Relaxed crystal structures

La5Te7 (C2/m), relaxed in r2SCAN+rVV10:
{"group": "C2/m", "cell": {"a": 15.017, "b": 4.448, "c": 13.577, "beta": 104.89}, "sites": [["La", "2a", 0, 0, 0], ["La", "4i", 0.1149, 0, 0.4235], ["La", "4i", 0.3008, 0, 0.1893], ["Te", "2d", 0, 0.5, 0.5], ["Te", "4i", 0.0393, 0, 0.7835], ["Te", "4i", 0.2599, 0, 0.6516], ["Te", "4i", 0.3394, 0, 0.9505]]}

Y5Se7 (C2/m), relaxed in r2SCAN+rVV10:
{"group": "C2/m", "cell": {"a": 13.309, "b": 3.951, "c": 12.12, "beta": 104.56}, "sites": [["Y", "2a", 0, 0, 0], ["Y", "4i", 0.1129, 0, 0.4221], ["Y", "4i", 0.3001, 0, 0.1875], ["Se", "2d", 0, 0.5, 0.5], ["Se", "4i", 0.0397, 0, 0.7846], ["Se", "4i", 0.2584, 0, 0.6477], ["Se", "4i", 0.3405, 0, 0.9491]]}

Y5Se7 (C2/m), relaxed in PBEsol:
{"group": "C2/m", "cell": {"a": 13.189, "b": 3.919, "c": 12.02, "beta": 104.55}, "sites": [["Y", "2a", 0, 0, 0], ["Y", "4i", 0.1136, 0, 0.4223], ["Y", "4i", 0.3001, 0, 0.188], ["Se", "2d", 0, 0.5, 0.5], ["Se", "4i", 0.0393, 0, 0.7842], ["Se", "4i", 0.2585, 0, 0.6491], ["Se", "4i", 0.3396, 0, 0.9498]]}

Tm5Pt2 (C2/c), relaxed in r2SCAN+rVV10:
{"group": "C2/c", "cell": {"a": 15.912, "b": 6.435, "c": 6.889, "beta": 96.49}, "sites": [["Tm", "4e", 0, 0.063, 0.25], ["Tm", "8f", 0.094, 0.3816, 0.9261], ["Tm", "8f", 0.2206, 0.0631, 0.3112], ["Pt", "8f", 0.1108, 0.2127, 0.5678]]}

TaIr5 (Cmmm), relaxed in r2SCAN+rVV10:
{"group": "Cmmm", "cell": {"a": 3.873, "b": 11.607, "c": 3.879}, "sites": [["Ta", "2a", 0, 0, 0], ["Ir", "2c", 0.5, 0, 0.5], ["Ir", "4i", 0, 0.3379, 0], ["Ir", "4j", 0, 0.1686, 0.5]]}

TaIr5 (P4/mmm), relaxed in r2SCAN+rVV10:
{"group": "P4/mmm", "cell": {"a": 3.868, "c": 11.639}, "sites": [["Ta", "2g", 0, 0, 0.1681], ["Ir", "2h", 0.5, 0.5, 0.1672], ["Ir", "2f", 0, 0.5, 0], ["Ir", "4i", 0, 0.5, 0.3347], ["Ir", "1b", 0, 0, 0.5], ["Ir", "1d", 0.5, 0.5, 0.5]]}

LaIr3 (R-3m), relaxed in r2SCAN+rVV10:
{"group": "R-3m", "cell": {"a": 5.367, "c": 26.462}, "sites": [["La", "3a", 0, 0, 0], ["La", "6c", 0, 0, 0.1397], ["Ir", "3b", 0, 0, 0.5], ["Ir", "6c", 0, 0, 0.3315], ["Ir", "18h", 0.1642, 0.8358, 0.4134]]}

Rh2Cu3 (R-3m), relaxed in r2SCAN+rVV10:
{"group": "R-3m", "cell": {"a": 2.624, "c": 31.269}, "sites": [["Rh", "6c", 0, 0, 0.2016], ["Cu", "3a", 0, 0, 0], ["Cu", "6c", 0, 0, 0.3969]]}
